Relaxed surfaces of BaSrGe3 (Cmcm)

Miller indices refer to the conventional cell with roughly a = 4.9 Å, b = 27.7 Å, c = 4.3 Å. A slab's termination, or an adsorbate's site, needn't be the most stable one. Unless it was free, the lattice is the bulk crystal's, which may come from another functional.

A (010) slab with BaGeSr beyond the crystal's formula (4 Ba, 10 Ge and 4 Sr atoms), relaxed in r2SCAN:
18
Lattice="4.2077 0 0 0 4.909 0 0 0 39.4591" pbc="T T F"
Ba 3.156 0 8.211
Ge 1.052 2.455 9.177
Ge 3.156 2.455 10.729
Sr 1.052 0 11.484
Sr 3.156 2.455 14.114
Ge 1.052 0 14.719
Ge 3.156 0 16.259
Ba 1.052 2.455 17.65
Ge 3.156 0 19.026
Ge 1.052 0 20.433
Ba 3.156 2.455 21.809
Ge 1.052 0 23.2
Ge 3.156 0 24.74
Sr 1.052 2.455 25.345
Sr 3.156 0 27.975
Ge 1.052 2.455 28.73
Ge 3.156 2.455 30.282
Ba 1.052 0 31.248

A (010) slab with Ge2Sr4 beyond the crystal's formula (6 Ba, 20 Ge and 10 Sr atoms), relaxed in r2SCAN:
36
Lattice="6.4656 0 0 0.9889 6.3895 0 0 0 39.4591" pbc="T T F"
Ba 5.781 0.799 8.146
Sr 3.043 3.993 8.471
Ge 2.548 0.799 9.124
Ge 6.275 3.993 9.124
Ge 1.169 2.387 10.702
Ge 4.917 5.6 10.702
Sr 4.426 2.38 11.473
Sr 1.659 5.607 11.473
Sr 1.181 2.398 14.099
Sr 4.905 5.589 14.099
Ge 4.413 2.395 14.702
Ge 1.673 5.592 14.702
Ge 5.781 0.799 16.247
Ge 3.043 3.993 16.248
Ba 2.548 0.799 17.648
Ba 6.275 3.993 17.648
Ge 5.781 0.799 19.024
Ge 3.043 3.994 19.025
Ge 4.412 2.396 20.434
Ge 1.673 5.591 20.435
Ba 1.179 2.396 21.811
Ba 4.906 5.591 21.811
Ge 4.412 2.396 23.211
Ge 1.674 5.591 23.212
Ge 5.782 0.798 24.757
Ge 3.042 3.994 24.757
Sr 2.55 0.8 25.36
Sr 6.274 3.992 25.36
Sr 5.795 0.782 27.986
Sr 3.029 4.01 27.986
Ge 2.538 0.79 28.757
Ge 6.286 4.002 28.757
Ge 1.179 2.396 30.335
Ge 4.906 5.591 30.335
Sr 4.412 2.396 30.988
Ba 1.673 5.591 31.313

A (010) slab with BaGeSr beyond the crystal's formula (6 Ba, 16 Ge and 6 Sr atoms), relaxed in r2SCAN:
28
Lattice="6.4656 0 0 0.9889 6.3895 0 0 0 33.8386" pbc="T T F"
Ba 4.412 2.396 8.374
Sr 1.673 5.591 8.709
Ge 1.179 2.396 9.304
Ge 4.906 5.591 9.306
Ge 2.554 0.805 10.777
Ge 6.27 3.988 10.777
Ba 5.777 0.801 12.115
Ba 3.047 3.991 12.115
Ge 2.55 0.799 13.467
Ge 6.274 3.994 13.467
Ge 1.179 2.396 14.958
Ge 4.906 5.591 14.961
Sr 4.412 2.396 15.619
Sr 1.673 5.591 15.609
Sr 1.179 2.396 18.219
Sr 4.906 5.591 18.23
Ge 4.412 2.396 18.881
Ge 1.673 5.591 18.877
Ge 5.782 0.799 20.372
Ge 3.041 3.994 20.372
Ba 2.544 0.801 21.723
Ba 6.279 3.991 21.723
Ge 5.787 0.805 23.062
Ge 3.037 3.988 23.062
Ge 4.412 2.396 24.534
Ge 1.673 5.591 24.532
Sr 4.906 5.591 25.13
Ba 1.179 2.396 25.464

A (010) slab with Ba2Ge2 beyond the crystal's formula (4 Ba, 8 Ge and 2 Sr atoms), relaxed in r2SCAN:
14
Lattice="4.2077 0 0 0 4.909 0 0 0 33.8386" pbc="T T F"
Ba 1.052 0 8.443
Ge 3.156 2.455 9.367
Ge 1.052 2.455 10.805
Ba 3.156 0 12.12
Ge 1.052 2.455 13.469
Ge 3.156 2.455 14.963
Sr 1.052 0 15.616
Sr 3.156 2.455 18.223
Ge 1.052 0 18.875
Ge 3.156 0 20.369
Ba 1.052 2.455 21.718
Ge 3.156 0 23.034
Ge 1.052 0 24.471
Ba 3.156 2.455 25.396

A (010) slab (2 Ba, 6 Ge and 2 Sr atoms), relaxed in RPBE:
10
Lattice="4.3042 0 0 0 4.9589 0 0 0 27.3474" pbc="T T F"
Sr 3.228 0 7.926
Ge 1.076 2.479 8.498
Ge 3.228 2.479 10.103
Ba 1.076 0 11.526
Ge 3.228 2.479 12.946
Ge 1.076 2.479 14.402
Ba 3.228 0 15.821
Ge 1.076 2.479 17.245
Ge 3.228 2.479 18.85
Sr 1.076 0 19.421

A (010) slab with N added as an adsorbate (4 Ba, 12 Ge, 1 N and 4 Sr atoms), relaxed in RPBE with the first 14 atoms held:
21
Lattice="4.3042 4.9589 0 -4.3042 4.9589 0 0 0 27.3474" pbc="T T F"
Sr -1.076 4.959 6.676
Sr 3.228 4.959 6.676
Ge 1.076 2.479 7.248
Ge 1.076 7.438 7.248
Ge -1.076 2.479 8.853
Ge -1.076 7.438 8.853
Ba -3.228 4.959 10.276
Ba 1.076 4.959 10.276
Ge -1.076 2.479 11.696
Ge -1.076 7.438 11.696
Ge 1.076 2.479 13.152
Ge 1.076 7.438 13.152
Ba -1.076 4.959 14.571
Ba 3.228 4.959 14.571
Ge 1.066 2.506 15.896
Ge 1.086 7.465 15.896
Ge -1.076 2.485 17.331
Ge -1.076 7.693 17.694
Sr -3.088 5.103 18.242
Sr 0.936 5.103 18.242
N -1.076 6.251 18.802

A (010) slab with H added as an adsorbate (4 Ba, 12 Ge, 1 H and 4 Sr atoms), relaxed in RPBE with the first 14 atoms held:
21
Lattice="4.3042 4.9589 0 -4.3042 4.9589 0 0 0 27.3474" pbc="T T F"
Sr -1.076 4.959 6.676
Sr 3.228 4.959 6.676
Ge 1.076 2.479 7.248
Ge 1.076 7.438 7.248
Ge -1.076 2.479 8.853
Ge -1.076 7.438 8.853
Ba -3.228 4.959 10.276
Ba 1.076 4.959 10.276
Ge -1.076 2.479 11.696
Ge -1.076 7.438 11.696
Ge 1.076 2.479 13.152
Ge 1.076 7.438 13.152
Ba -1.076 4.959 14.571
Ba 3.228 4.959 14.571
Ge 1.076 2.479 15.917
Ge 1.076 7.438 15.917
Ge -1.076 2.585 17.426
Ge -1.076 7.333 17.426
Sr -3.441 4.959 18.344
Sr 1.289 4.959 18.344
H 3.228 4.959 19.751

A (010) slab with H added as an adsorbate (4 Ba, 12 Ge, 1 H and 4 Sr atoms), relaxed in RPBE with the first 14 atoms held:
21
Lattice="4.3042 4.9589 0 -4.3042 4.9589 0 0 0 27.3474" pbc="T T F"
Sr -1.076 4.959 6.676
Sr 3.228 4.959 6.676
Ge 1.076 2.479 7.248
Ge 1.076 7.438 7.248
Ge -1.076 2.479 8.853
Ge -1.076 7.438 8.853
Ba -3.228 4.959 10.276
Ba 1.076 4.959 10.276
Ge -1.076 2.479 11.696
Ge -1.076 7.438 11.696
Ge 1.076 2.479 13.152
Ge 1.076 7.438 13.152
Ba -1.076 4.959 14.571
Ba 3.228 4.959 14.571
Ge 1.05 2.524 16.097
Ge 1.103 7.482 16.097
Ge -1.076 7.518 17.702
Ge -1.076 2.361 17.756
Sr -3.212 4.988 18.238
Sr 1.06 4.988 18.238
H -1.076 3.861 18.647

A (010) slab with H added as an adsorbate (4 Ba, 12 Ge, 1 H and 4 Sr atoms), relaxed in RPBE with the first 14 atoms held:
21
Lattice="4.3042 4.9589 0 -4.3042 4.9589 0 0 0 27.3474" pbc="T T F"
Sr -1.076 4.959 6.676
Sr 3.228 4.959 6.676
Ge 1.076 2.479 7.248
Ge 1.076 7.438 7.248
Ge -1.076 2.479 8.853
Ge -1.076 7.438 8.853
Ba -3.228 4.959 10.276
Ba 1.076 4.959 10.276
Ge -1.076 2.479 11.696
Ge -1.076 7.438 11.696
Ge 1.076 2.479 13.152
Ge 1.076 7.438 13.152
Ba -1.076 4.959 14.571
Ba 3.228 4.959 14.571
Ge 1.114 7.438 15.787
Ge 1.026 2.479 16.14
Ge -0.97 7.438 17.288
Ge -0.669 2.479 18.215
Sr -3.002 4.861 18.221
Sr 1.302 5.057 18.221
H 0.582 2.479 19.359
